Relaxed structures from a DFT study of AlBr2 adsorbed on Al/Sc-terminated Al3Sc(111)

They can include metastable forms and reference structures, such as a clean host or a free molecule. Learned potentials proposed many of the starting structures, and made any amorphous part.

A slab (Al49Br2Sc16), relaxed in rev-vdW-DF2 with the first 32 atoms held:
67
Lattice="11.5808 0 0 -5.7904 10.0292 0 0 0 25" pbc="T T F"
Sc 0 0 6
Al 2.895 0 6
Sc 5.79 0 6
Al 8.686 0 6
Al -1.448 2.507 6
Al 1.448 2.507 6
Al 4.343 2.507 6
Al 7.238 2.507 6
Sc -2.895 5.015 6
Al 0 5.015 6
Sc 2.895 5.015 6
Al 5.79 5.015 6
Al -4.343 7.522 6
Al -1.448 7.522 6
Al 1.448 7.522 6
Al 4.343 7.522 6
Al 1.448 0.836 8.364
Al 4.343 0.836 8.364
Al 7.238 0.836 8.364
Al 10.133 0.836 8.364
Sc 0 3.343 8.364
Al 2.895 3.343 8.364
Sc 5.79 3.343 8.364
Al 8.686 3.343 8.364
Al -1.448 5.85 8.364
Al 1.448 5.85 8.364
Al 4.343 5.85 8.364
Al 7.238 5.85 8.364
Sc -2.895 8.358 8.364
Al 0 8.358 8.364
Sc 2.895 8.358 8.364
Al 5.79 8.358 8.364
Sc 2.889 1.675 10.706
Sc 8.688 1.667 10.708
Al 4.347 4.16 10.748
Sc 0.005 6.686 10.708
Sc 5.788 6.687 10.72
Al -4.324 9.199 10.748
Al -0.005 1.711 10.776
Al 5.789 1.707 10.767
Al -1.452 4.181 10.799
Al 1.411 4.164 10.776
Al 7.225 4.169 10.802
Al -2.893 6.703 10.802
Al 2.895 6.716 10.769
Al -1.479 9.178 10.767
Al 1.479 9.175 10.761
Al 4.317 9.179 10.769
Sc 0.005 0.001 13.071
Al 5.738 4.91 13.143
Sc 2.897 5.01 13.071
Al -4.28 7.62 13.144
Sc 0.01 10.024 13.051
Al -1.401 2.506 13.203
Al 4.35 2.498 13.232
Al 7.214 2.457 13.202
Al 0.024 4.975 13.202
Al 4.344 7.522 13.223
Al -1.415 7.568 13.2
Al -2.884 10.028 13.232
Al 1.44 2.512 13.27
Sc 8.672 5.023 13.262
Al 1.479 7.539 13.254
Al 2.897 9.994 13.253
Al 6.778 6.115 15.267
Br -2.817 4.972 16.063
Br 5.519 6.831 17.033

A slab (Al49Br2Sc16), relaxed in rev-vdW-DF2 with the first 32 atoms held:
67
Lattice="11.5808 0 0 -5.7904 10.0292 0 0 0 25" pbc="T T F"
Sc 0 0 6
Al 2.895 0 6
Sc 5.79 0 6
Al 8.686 0 6
Al -1.448 2.507 6
Al 1.448 2.507 6
Al 4.343 2.507 6
Al 7.238 2.507 6
Sc -2.895 5.015 6
Al 0 5.015 6
Sc 2.895 5.015 6
Al 5.79 5.015 6
Al -4.343 7.522 6
Al -1.448 7.522 6
Al 1.448 7.522 6
Al 4.343 7.522 6
Al 1.448 0.836 8.364
Al 4.343 0.836 8.364
Al 7.238 0.836 8.364
Al 10.133 0.836 8.364
Sc 0 3.343 8.364
Al 2.895 3.343 8.364
Sc 5.79 3.343 8.364
Al 8.686 3.343 8.364
Al -1.448 5.85 8.364
Al 1.448 5.85 8.364
Al 4.343 5.85 8.364
Al 7.238 5.85 8.364
Sc -2.895 8.358 8.364
Al 0 8.358 8.364
Sc 2.895 8.358 8.364
Al 5.79 8.358 8.364
Sc 2.888 1.676 10.706
Sc 8.688 1.667 10.709
Al 4.347 4.16 10.748
Sc 0.005 6.686 10.709
Sc 5.789 6.687 10.721
Al -4.324 9.199 10.748
Al -0.006 1.711 10.776
Al 5.788 1.707 10.768
Al -1.452 4.181 10.8
Al 1.41 4.164 10.776
Al 7.224 4.168 10.802
Al -2.893 6.703 10.802
Al 2.895 6.716 10.769
Al -1.479 9.178 10.767
Al 1.479 9.175 10.761
Al 4.317 9.178 10.769
Sc 0.005 0.001 13.07
Al 5.737 4.91 13.146
Sc 2.896 5.01 13.07
Al -4.28 7.62 13.144
Sc 0.01 10.023 13.05
Al -1.402 2.507 13.203
Al 4.349 2.498 13.231
Al 7.214 2.457 13.202
Al 0.023 4.976 13.203
Al 4.345 7.521 13.224
Al -1.416 7.568 13.203
Al -2.884 10.028 13.231
Al 1.439 2.512 13.269
Sc 8.671 5.023 13.259
Al 1.479 7.538 13.252
Al 2.897 9.994 13.252
Al 6.781 6.116 15.269
Br -2.816 4.968 16.064
Br 5.531 6.841 17.037

A slab (Al49Br2Sc16), relaxed in rev-vdW-DF2 with the first 32 atoms held:
67
Lattice="11.5808 0 0 -5.7904 10.0292 0 0 0 25" pbc="T T F"
Sc 0 0 6
Al 2.895 0 6
Sc 5.79 0 6
Al 8.686 0 6
Al -1.448 2.507 6
Al 1.448 2.507 6
Al 4.343 2.507 6
Al 7.238 2.507 6
Sc -2.895 5.015 6
Al 0 5.015 6
Sc 2.895 5.015 6
Al 5.79 5.015 6
Al -4.343 7.522 6
Al -1.448 7.522 6
Al 1.448 7.522 6
Al 4.343 7.522 6
Al 1.448 0.836 8.364
Al 4.343 0.836 8.364
Al 7.238 0.836 8.364
Al 10.133 0.836 8.364
Sc 0 3.343 8.364
Al 2.895 3.343 8.364
Sc 5.79 3.343 8.364
Al 8.686 3.343 8.364
Al -1.448 5.85 8.364
Al 1.448 5.85 8.364
Al 4.343 5.85 8.364
Al 7.238 5.85 8.364
Sc -2.895 8.358 8.364
Al 0 8.358 8.364
Sc 2.895 8.358 8.364
Al 5.79 8.358 8.364
Sc 2.892 1.674 10.711
Sc 8.681 1.68 10.717
Sc -0.009 6.689 10.712
Sc 5.793 6.686 10.713
Al -0.001 1.718 10.771
Al 5.783 1.72 10.775
Al -1.426 4.167 10.762
Al 1.439 4.175 10.785
Al 4.339 4.178 10.781
Al 7.205 4.164 10.768
Al -2.897 6.724 10.769
Al 2.893 6.724 10.816
Al -4.321 9.184 10.758
Al -1.48 9.181 10.764
Al 1.465 9.197 10.757
Al 4.316 9.196 10.757
Sc 0.004 0.007 13.062
Sc 5.784 0.006 13.068
Sc 8.682 5.011 13.058
Al 1.411 2.499 13.21
Al 4.377 2.507 13.203
Al -0.045 4.96 13.176
Sc 2.892 5.036 13.233
Al 5.824 4.954 13.177
Al -1.49 7.542 13.238
Al 1.322 7.531 13.162
Al 4.477 7.527 13.177
Al -4.297 7.554 13.223
Al 2.889 9.989 13.204
Al -1.436 2.517 13.252
Al 7.228 2.51 13.268
Al -2.903 10.018 13.252
Al 2.885 7.194 15.245
Br 2.893 4.909 16.047
Br 2.884 8.639 17.012

A slab (Al49Br2Sc16), relaxed in rev-vdW-DF2 with the first 32 atoms held:
67
Lattice="11.5808 0 0 -5.7904 10.0292 0 0 0 25" pbc="T T F"
Sc 0 0 6
Al 2.895 0 6
Sc 5.79 0 6
Al 8.686 0 6
Al -1.448 2.507 6
Al 1.448 2.507 6
Al 4.343 2.507 6
Al 7.238 2.507 6
Sc -2.895 5.015 6
Al 0 5.015 6
Sc 2.895 5.015 6
Al 5.79 5.015 6
Al -4.343 7.522 6
Al -1.448 7.522 6
Al 1.448 7.522 6
Al 4.343 7.522 6
Al 1.448 0.836 8.364
Al 4.343 0.836 8.364
Al 7.238 0.836 8.364
Al 10.133 0.836 8.364
Sc 0 3.343 8.364
Al 2.895 3.343 8.364
Sc 5.79 3.343 8.364
Al 8.686 3.343 8.364
Al -1.448 5.85 8.364
Al 1.448 5.85 8.364
Al 4.343 5.85 8.364
Al 7.238 5.85 8.364
Sc -2.895 8.358 8.364
Al 0 8.358 8.364
Sc 2.895 8.358 8.364
Al 5.79 8.358 8.364
Sc 2.89 1.674 10.712
Sc 8.683 1.678 10.713
Sc -0.007 6.685 10.713
Sc 5.792 6.685 10.716
Al -0.001 1.705 10.76
Al 5.784 1.68 10.788
Al -1.423 4.164 10.765
Al 1.418 4.163 10.76
Al 4.371 4.159 10.765
Al 7.204 4.162 10.768
Al -2.898 6.724 10.768
Al 2.903 6.708 10.756
Al -4.311 9.179 10.765
Al -1.458 9.194 10.788
Al 1.472 9.179 10.818
Al 4.328 9.175 10.756
Sc 0.004 0.005 13.06
Sc 2.893 5.009 13.06
Sc 8.676 5.02 13.056
Al 8.743 0.107 13.172
Al -1.415 2.54 13.232
Al 4.353 2.551 13.205
Al 7.214 2.571 13.192
Al -0.013 4.97 13.232
Al 5.777 4.998 13.249
Al 1.384 7.419 13.172
Al -4.335 7.542 13.249
Al -1.514 7.511 13.192
Al 4.314 7.538 13.211
Al -2.928 9.999 13.205
Sc 0.014 10.021 13.237
Al 1.438 2.513 13.261
Al 1.876 8.946 15.253
Br 5.69 0.058 16.053
Br 3.128 8.222 17.018

A slab (Al49Br2Sc16), relaxed in rev-vdW-DF2 with the first 32 atoms held:
67
Lattice="11.5808 0 0 -5.7904 10.0292 0 0 0 25" pbc="T T F"
Sc 0 0 6
Al 2.895 0 6
Sc 5.79 0 6
Al 8.686 0 6
Al -1.448 2.507 6
Al 1.448 2.507 6
Al 4.343 2.507 6
Al 7.238 2.507 6
Sc -2.895 5.015 6
Al 0 5.015 6
Sc 2.895 5.015 6
Al 5.79 5.015 6
Al -4.343 7.522 6
Al -1.448 7.522 6
Al 1.448 7.522 6
Al 4.343 7.522 6
Al 1.448 0.836 8.364
Al 4.343 0.836 8.364
Al 7.238 0.836 8.364
Al 10.133 0.836 8.364
Sc 0 3.343 8.364
Al 2.895 3.343 8.364
Sc 5.79 3.343 8.364
Al 8.686 3.343 8.364
Al -1.448 5.85 8.364
Al 1.448 5.85 8.364
Al 4.343 5.85 8.364
Al 7.238 5.85 8.364
Sc -2.895 8.358 8.364
Al 0 8.358 8.364
Sc 2.895 8.358 8.364
Al 5.79 8.358 8.364
Sc 5.821 6.668 10.642
Sc 2.887 1.676 10.708
Sc 8.677 1.685 10.706
Sc -0.016 6.688 10.707
Al 0.001 1.69 10.827
Al 5.773 1.714 10.782
Al -1.414 4.16 10.775
Al 1.433 4.169 10.827
Al 4.338 4.167 10.799
Al 7.203 4.152 10.772
Al -2.889 6.73 10.772
Al 2.886 6.692 10.758
Al -4.335 9.204 10.798
Al -1.492 9.188 10.781
Al 1.469 9.181 10.78
Al 4.334 9.2 10.757
Al 4.494 7.437 12.894
Sc 5.755 0.021 13.102
Al 8.609 0.074 13.128
Sc -2.896 5.015 13.063
Al 1.338 7.548 13.131
Al -1.437 2.552 13.215
Al -0.034 4.982 13.214
Al 5.818 4.966 13.181
Al -4.288 7.522 13.182
Al 1.432 2.516 13.288
Al 7.196 2.536 13.264
Al 4.327 2.552 13.254
Sc 2.89 5.102 13.307
Al -1.496 7.545 13.263
Al -2.942 10.021 13.255
Sc 5.713 9.992 13.304
Al 3.262 8.124 14.956
Br 2.906 6.053 16.158
Br 4.853 9.488 16.162
